Relaxed surfaces of In13P11S3 (P3)

Miller indices refer to the conventional cell with roughly a = 10.9 Å, c = 13.4 Å. A slab's termination, or an adsorbate's site, needn't be the most stable one. Unless it was free, the lattice is the bulk crystal's, which may come from another functional.

A (10-10) slab (52 In, 44 P and 12 S atoms), relaxed in r2SCAN+rVV10 with the first 61 atoms held:
108
Lattice="10.8949 0 0 0 13.5046 0 0 0 32.961" pbc="T T F"
In 9.455 0.048 11.505
P 9.331 2.562 11.604
In 9.297 6.743 11.685
P 9.338 9.312 11.659
S 7.092 12.707 12.047
P 6.982 5.805 12.145
In 7.019 10.193 12.081
In 6.952 3.198 12.259
P 2.389 2.562 13.034
In 2.336 6.743 12.963
P 2.338 9.312 13.013
In 2.413 0.048 13.191
In 0 3.327 13.46
P 0 5.894 13.46
In 0 10.151 13.46
P 0 12.687 13.46
In 6.24 6.83 14.335
P 6.232 9.377 14.334
P 6.194 2.34 14.534
P 3.897 6.013 14.804
In 3.888 10.192 14.814
S 4.101 12.66 14.771
In 3.967 3.489 14.851
In 9.921 0.048 15.684
P 10.069 2.562 15.742
In 10.157 6.743 15.732
P 10.113 9.312 15.709
In 7.707 3.489 16.2
P 7.782 6.013 16.163
In 7.779 10.192 16.15
S 7.709 12.66 16.356
In 5.447 0.575 16.605
P 3.28 2.34 16.994
In 3.085 6.83 17.053
P 3.089 9.377 17.061
In 0.932 3.198 17.475
P 0.818 5.805 17.507
In 0.743 10.193 17.507
S 0.678 12.707 17.46
P 6.868 2.34 18.287
In 7.017 6.83 18.427
P 7.022 9.377 18.42
S 4.533 12.66 18.689
In 4.668 3.489 18.764
P 4.663 6.013 18.849
In 4.676 10.192 18.852
P 0 2.482 19.75
In 0 6.677 19.75
P 0 9.284 19.75
In 0 13.477 19.75
In 8.459 3.198 20.081
P 8.543 5.805 20.164
In 8.58 10.193 20.228
S 8.572 12.707 20.308
In 4.008 0.048 20.94
P 3.884 2.562 21.039
In 3.849 6.743 21.121
P 3.891 9.312 21.094
In 1.571 10.193 21.516
S 1.645 12.707 21.483
P 1.534 5.805 21.58
P 8.948 2.767 7.313
P 8.64 9.432 7.313
P 6.098 5.754 7.906
In 8.173 7.087 7.986
S 5.848 12.633 7.993
In 10.605 1.024 8.194
In 6.641 10.42 8.405
In 6.851 3.385 8.461
P 1.521 2.754 8.553
P 1.737 9.526 8.664
P 10.133 6.193 9.349
In 10.21 9.92 9.292
S 9.816 12.486 9.312
In 10.197 3.716 9.381
In 1.561 7.178 9.376
In 5.482 6.628 10.232
P 5.432 2.435 10.332
P 5.44 9.252 10.307
In 5.464 13.414 10.259
In 2.945 3.107 10.596
P 3.115 5.767 10.716
In 3.072 10.181 10.719
S 3.113 12.707 10.9
In 1.513 3.222 21.669
P 7.796 2.55 22.47
In 7.913 6.651 22.507
P 7.8 9.256 22.456
In 7.819 0.027 22.625
P 5.416 12.638 22.847
P 5.482 5.913 22.897
In 5.405 3.342 22.968
In 5.443 10.076 22.984
In 9.656 3.668 23.828
P 0.818 9.33 23.835
In 9.496 10.48 23.824
P 0.772 2.204 23.894
In 0.713 6.691 23.881
P 9.251 6.007 24.538
S 9.235 12.743 24.459
In 4.15 0.327 24.717
In 4.242 6.985 24.813
In 2.463 3.663 25.049
In 2.701 10.4 25.15
P 4.756 2.639 25.328
P 4.922 9.335 25.361
P 2.214 6.019 25.847
S 2.342 12.674 25.804

A (10-10) slab (52 In, 44 P and 12 S atoms), relaxed in r2SCAN+rVV10 with the first 58 atoms held:
108
Lattice="10.8949 0 0 0 13.5046 0 0 0 32.5064" pbc="T T F"
In 6.379 3.198 11.682
P 6.265 5.805 11.713
In 6.191 10.193 11.713
S 6.125 12.707 11.666
P 1.42 2.34 12.494
In 1.569 6.83 12.634
P 1.574 9.377 12.627
S 9.98 12.66 12.895
In 10.116 3.489 12.971
P 10.111 6.013 13.055
In 10.123 10.192 13.058
P 5.447 2.482 13.957
In 5.447 6.677 13.957
P 5.447 9.284 13.957
In 5.447 13.477 13.957
In 3.011 3.198 14.288
P 3.096 5.805 14.371
In 3.133 10.193 14.435
S 3.125 12.707 14.515
In 9.455 0.048 15.147
P 9.331 2.562 15.246
In 9.297 6.743 15.327
P 9.338 9.312 15.301
In 7.019 10.193 15.722
S 7.092 12.707 15.689
P 6.982 5.805 15.787
In 6.952 3.198 15.901
In 2.336 6.743 16.605
P 2.389 2.562 16.676
P 2.338 9.312 16.654
In 2.413 0.048 16.833
In 0 3.327 17.102
P 0 5.894 17.102
In 0 10.151 17.102
P 0 12.687 17.102
In 6.24 6.83 17.977
P 6.232 9.377 17.976
P 6.194 2.34 18.176
P 3.897 6.013 18.446
S 4.101 12.66 18.413
In 3.967 3.489 18.493
In 3.888 10.192 18.455
In 9.921 0.048 19.326
P 10.069 2.562 19.384
In 10.157 6.743 19.373
P 10.113 9.312 19.351
In 7.707 3.489 19.842
P 7.782 6.013 19.804
In 7.779 10.192 19.792
S 7.709 12.66 19.998
In 5.447 0.575 20.247
P 3.28 2.34 20.636
In 3.085 6.83 20.695
P 3.089 9.377 20.703
In 0.932 3.198 21.117
P 0.818 5.805 21.148
In 0.743 10.193 21.148
S 0.678 12.707 21.102
P 7.866 9.422 6.949
P 7.92 2.555 7.109
P 5.276 5.958 7.508
P 5.302 12.787 7.635
In 7.491 7.08 7.682
In 7.553 0.31 8.101
In 5.906 3.605 8.083
In 5.887 10.423 8.058
P 0.893 9.533 8.25
P 0.75 2.116 8.738
In 9.397 10.124 8.878
In 9.455 3.34 9.015
P 9.366 5.94 8.962
In 0.633 7.21 8.98
S 9.467 12.612 9.06
In 4.404 0.016 9.873
In 4.713 6.721 9.868
P 4.628 9.296 9.932
P 4.575 2.566 9.985
In 2.158 3.436 10.328
In 2.247 10.204 10.265
P 2.326 5.98 10.357
In 0.087 0.551 10.692
S 2.317 12.614 10.867
P 8.685 2.336 11.246
In 8.532 6.824 11.246
P 8.555 9.378 11.225
P 6.888 2.361 21.99
In 7.158 6.763 22.145
P 6.992 9.329 22.079
In 4.679 3.537 22.418
S 5.022 12.615 22.427
P 4.717 6.069 22.513
In 4.637 10.125 22.563
In 10.703 0.015 23.316
In 8.574 3.608 23.315
P 10.876 2.529 23.438
In 10.822 6.574 23.441
P 10.811 9.258 23.419
In 8.649 10.564 23.416
In 3.549 0.462 23.768
P 8.462 5.944 24.143
S 8.602 12.771 24.269
In 3.469 7.064 24.433
In 1.833 10.296 24.603
In 1.852 3.695 24.706
P 4.079 2.624 24.791
S 1.659 12.754 24.9
P 4.097 9.451 24.985
P 1.448 6.033 25.452

A (12-30) slab (78 In, 66 P and 18 S atoms), relaxed in r2SCAN+rVV10 with the first 54 atoms held:
162
Lattice="13.5046 0 0 0 28.8251 0 0 0 24.0626" pbc="T T F"
In 0.575 8.236 10.736
In 0.048 26.707 11.737
P 2.34 10.156 11.813
P 2.482 2.059 11.925
In 6.677 2.059 11.925
P 9.284 2.059 11.925
In 13.477 2.059 11.925
In 6.83 6.156 11.944
P 9.377 6.154 11.936
P 2.34 6.343 11.861
In 6.83 10.321 11.933
P 9.377 10.315 11.939
In 6.743 14.366 11.935
P 9.312 14.415 11.928
In 6.83 18.524 11.898
P 9.377 18.532 11.9
P 2.562 22.589 11.929
P 9.312 22.644 11.925
In 6.743 22.662 11.88
P 2.562 26.792 11.872
P 9.312 26.768 11.921
P 2.562 14.446 11.974
In 0.048 14.604 11.968
In 6.743 26.798 11.96
P 2.34 18.503 12.101
In 0.048 22.515 12.07
In 3.198 4.253 13.035
In 3.489 8.265 13.031
S 12.66 8.418 13.004
In 3.198 12.218 13.036
S 12.66 20.403 13.01
S 12.707 28.763 13.023
P 5.805 4.146 13.086
In 10.193 4.09 13.134
P 6.013 8.242 13.113
In 10.192 8.229 13.112
P 5.805 12.316 13.103
In 10.193 12.386 13.128
S 12.707 12.463 13.105
P 6.013 16.469 13.12
In 10.192 16.476 13.109
In 3.489 20.503 13.129
P 6.013 20.585 13.108
In 10.192 20.591 13.12
In 3.327 24.707 13.114
P 5.894 24.707 13.114
In 10.151 24.707 13.114
P 12.687 24.707 13.114
In 10.193 28.821 13.079
P 5.805 0.01 13.152
S 12.707 4.071 13.213
In 3.489 16.528 13.18
In 3.198 0.001 13.27
S 12.66 16.475 13.326
P 2.837 24.925 8.011
P 2.793 28.648 8.01
P 9.581 0.067 8.085
P 9.448 4.123 8.08
P 9.542 8.254 8.082
P 2.622 12.3 8.147
P 9.474 12.362 8.059
P 9.38 16.456 8.061
P 9.409 20.601 8.093
P 9.538 24.659 8.076
P 2.563 4.153 8.176
P 2.69 16.506 8.157
P 2.531 20.581 8.193
In 1.091 26.781 8.182
P 2.037 8.206 8.577
In 7.235 0.146 8.786
In 7.11 4.087 8.833
In 7.218 8.226 8.809
In 7.143 12.321 8.786
In 0.369 16.375 8.847
In 7.052 16.472 8.822
In 7.063 20.63 8.838
In 7.196 24.591 8.77
In 0.266 20.432 9.049
In 0.339 4.408 9.114
In 0.377 12.191 9.091
In 3.02 1.948 9.381
In 10.084 6.177 9.429
In 10.121 10.325 9.439
In 10.019 14.415 9.44
In 9.987 18.512 9.396
In 3.012 22.814 9.388
In 10.006 26.779 9.418
P 5.768 2.049 9.481
In 10.136 2.129 9.476
In 3.33 6.243 9.506
P 5.926 6.193 9.507
In 3.32 10.192 9.457
P 5.921 10.26 9.5
In 3.261 14.366 9.476
P 5.866 14.374 9.506
S 12.564 18.368 9.547
P 5.811 18.546 9.531
In 10.119 22.616 9.48
P 5.747 22.676 9.476
S 12.549 26.379 9.523
In 3.711 26.8 9.523
P 6.193 26.786 9.482
S 12.702 2.185 9.57
P 12.603 14.359 9.614
In 3.178 18.55 9.611
S 12.69 22.545 9.667
S 12.591 10.277 9.787
S 12.519 6.184 10.025
In 0.548 18.561 14.223
In 0.049 8.06 15.272
P 2.565 4.035 15.542
In 6.614 4.089 15.541
P 9.267 4.108 15.54
P 2.579 8.239 15.482
P 9.294 8.191 15.544
In 0.036 12.415 15.478
P 2.552 12.392 15.549
In 6.62 12.379 15.547
P 2.396 16.61 15.509
P 2.406 20.452 15.458
P 9.275 24.68 15.541
P 9.35 28.816 15.519
In 6.666 8.23 15.585
P 9.3 12.443 15.55
In 6.749 16.482 15.608
P 9.38 16.51 15.567
In 6.749 20.581 15.596
P 9.379 20.592 15.565
P 2.586 24.726 15.577
In 6.62 24.687 15.603
In 0.043 24.751 15.554
P 2.222 28.796 15.639
In 6.717 28.822 15.579
In 0.025 4.107 15.662
In 10.422 10.31 16.103
In 3.702 14.587 16.139
In 10.726 18.562 16.097
In 3.673 22.51 16.133
In 10.633 22.668 16.15
In 3.751 1.862 16.196
In 10.554 2.064 16.196
In 3.752 6.135 16.217
In 10.557 6.134 16.219
In 3.767 10.306 16.243
In 10.654 14.482 16.185
In 3.874 18.537 16.174
In 10.555 26.729 16.176
In 3.759 26.91 16.215
S 12.809 10.223 16.548
S 13.03 18.511 16.519
S 12.922 22.638 16.67
S 12.835 26.792 16.74
S 12.82 2.064 16.835
P 6.089 2.048 16.946
P 6.088 6.161 16.943
P 12.895 6.237 16.893
P 6.033 14.429 16.925
P 6.008 22.607 16.927
P 6.109 10.309 16.952
S 12.841 14.182 17.009
P 6.193 18.533 16.981
P 6.104 26.769 16.951

A (11-20) slab (52 In, 44 P and 12 S atoms), relaxed in r2SCAN+rVV10 with the first 37 atoms held:
108
Lattice="13.5046 0 0 0 18.8705 0 0 0 25.2337" pbc="T T F"
S 12.707 7.145 10.959
In 10.193 7.192 11.025
P 2.34 13.654 11.028
P 5.805 7.192 11.099
In 6.83 13.455 11.074
P 9.377 13.455 11.066
In 3.198 7.16 11.213
P 2.34 17.407 11.702
P 5.805 11.265 11.816
In 3.198 11.38 11.786
In 10.193 11.201 11.853
S 12.707 11.168 11.926
In 6.83 17.547 11.851
P 9.377 17.54 11.856
In 3.489 15.321 12.541
S 12.66 15.476 12.543
In 6.743 2.648 12.617
P 9.312 2.698 12.62
P 6.013 15.283 12.616
In 10.192 15.27 12.613
P 2.562 2.719 12.671
In 0.048 2.876 12.694
In 3.198 0.331 13.293
P 5.805 0.414 13.377
In 10.193 0.478 13.414
S 12.707 0.558 13.406
In 6.83 6.738 13.366
P 9.377 6.746 13.37
P 2.34 6.679 13.562
In 6.743 10.806 14.131
In 3.489 4.536 14.249
P 6.013 4.489 14.178
In 10.192 4.499 14.169
P 2.562 10.724 14.165
P 9.312 10.779 14.172
In 0.048 10.625 14.289
S 12.66 4.456 14.382
P 9.43 12.296 6.855
P 2.607 12.344 6.995
In 7.073 11.963 7.651
P 9.547 16.324 7.659
P 5.991 9.719 7.768
S 12.733 10.088 8.082
In 0.44 12.343 8.121
P 2.094 16.185 8.098
In 3.645 10.454 8.205
In 10.291 10.518 8.29
P 9.483 1.46 8.434
In 7.224 16.143 8.381
P 2.646 1.395 8.505
In 10.077 14.065 8.633
P 5.977 13.984 8.674
In 3.402 14.148 8.754
In 7.153 1.284 9.147
S 12.527 13.94 9.182
P 2.73 5.52 9.279
P 9.441 5.518 9.26
In 0.389 1.128 9.389
In 3.33 17.963 9.409
In 10.124 18.081 9.427
P 5.929 17.989 9.453
S 12.61 17.959 9.633
In 0.41 5.224 9.909
In 7.094 5.359 9.974
In 3.283 3.173 10.215
P 5.892 3.164 10.229
In 10.029 3.215 10.189
In 6.641 9.443 10.23
In 0.613 15.849 10.21
P 12.612 3.127 10.328
P 2.536 9.442 10.253
P 9.275 9.438 10.279
In 0.034 9.403 10.38
S 12.633 8.346 14.595
In 0.035 14.633 14.694
P 2.569 14.828 14.935
In 3.45 8.426 15.005
P 6.01 8.532 14.972
In 10.179 8.536 15.023
P 9.301 14.797 14.996
In 6.675 14.782 15.051
In 3.74 12.633 15.266
In 10.543 12.639 15.283
In 0.036 0.033 15.723
P 2.556 0.008 15.782
In 6.657 0.001 15.786
P 9.329 0.129 15.813
In 0.515 6.542 15.935
P 12.892 12.492 15.911
In 10.426 16.788 15.945
P 6.087 12.477 15.953
In 3.77 16.714 16.065
S 12.808 16.531 16.346
P 2.379 4.09 16.538
In 6.739 3.961 16.62
P 9.341 4.123 16.582
In 3.722 2.048 16.801
In 10.698 2.069 16.808
P 6.11 16.572 16.765
In 7.145 7.587 17.028
P 2.279 7.955 17.193
In 3.756 5.975 17.495
In 10.56 6.154 17.536
P 9.482 8.378 17.459
S 12.825 1.425 17.591
P 6.047 1.711 17.553
S 12.807 5.59 17.909
P 6.098 5.766 18.333

A (0001) slab (26 In, 22 P and 6 S atoms), relaxed in r2SCAN+rVV10 with the first 21 atoms held:
54
Lattice="10.8949 0 0 -5.4474 9.4352 0 0 0 27.3175" pbc="T T F"
P 0.818 2.244 12.4
P -3.913 7.605 12.4
P 3.096 9.021 12.4
P 0 6.29 12.489
P 4.663 0.902 12.609
P 7.782 3.588 12.609
P 3.897 4.946 12.609
In 0 0 13.273
In -0.738 4.019 13.338
In 2.336 6.787 13.338
In -1.598 8.065 13.338
In 7.017 1.323 13.425
In 3.085 2.697 13.425
In 6.24 5.415 13.425
P 0 0 15.88
P -0.782 4.041 15.907
P 2.338 6.738 15.907
P -1.557 8.091 15.907
P 7.022 1.33 15.972
P 3.089 2.689 15.972
P 6.232 5.416 15.972
In 5.447 3.145 7.926
P 0 0 8.73
P -0.804 4.088 8.855
P 2.309 6.695 8.855
P -1.505 8.087 8.855
P 6.947 1.419 9.13
P 3.203 2.709 9.13
P 6.193 5.307 9.13
In 0.648 2.223 9.755
In -3.846 7.762 9.755
In 3.198 8.885 9.755
In 0 6.29 9.877
In 4.623 0.74 10.087
In 7.943 3.633 10.087
In 3.777 5.062 10.087
In 0 6.29 16.72
In 4.681 0.92 16.832
In 0.768 2.219 16.79
In 7.757 3.594 16.832
In 3.904 4.921 16.832
In -3.91 7.66 16.79
In 3.141 8.991 16.79
S 4.673 0.989 19.304
S 0.855 2.245 19.299
S 7.701 3.552 19.304
S 3.968 4.893 19.304
S -3.93 7.573 19.299
S 3.076 9.053 19.299
In -0.873 3.924 19.396
P 0 6.29 19.372
In 2.486 6.717 19.396
In -1.613 8.229 19.396
In 0 0 20.733
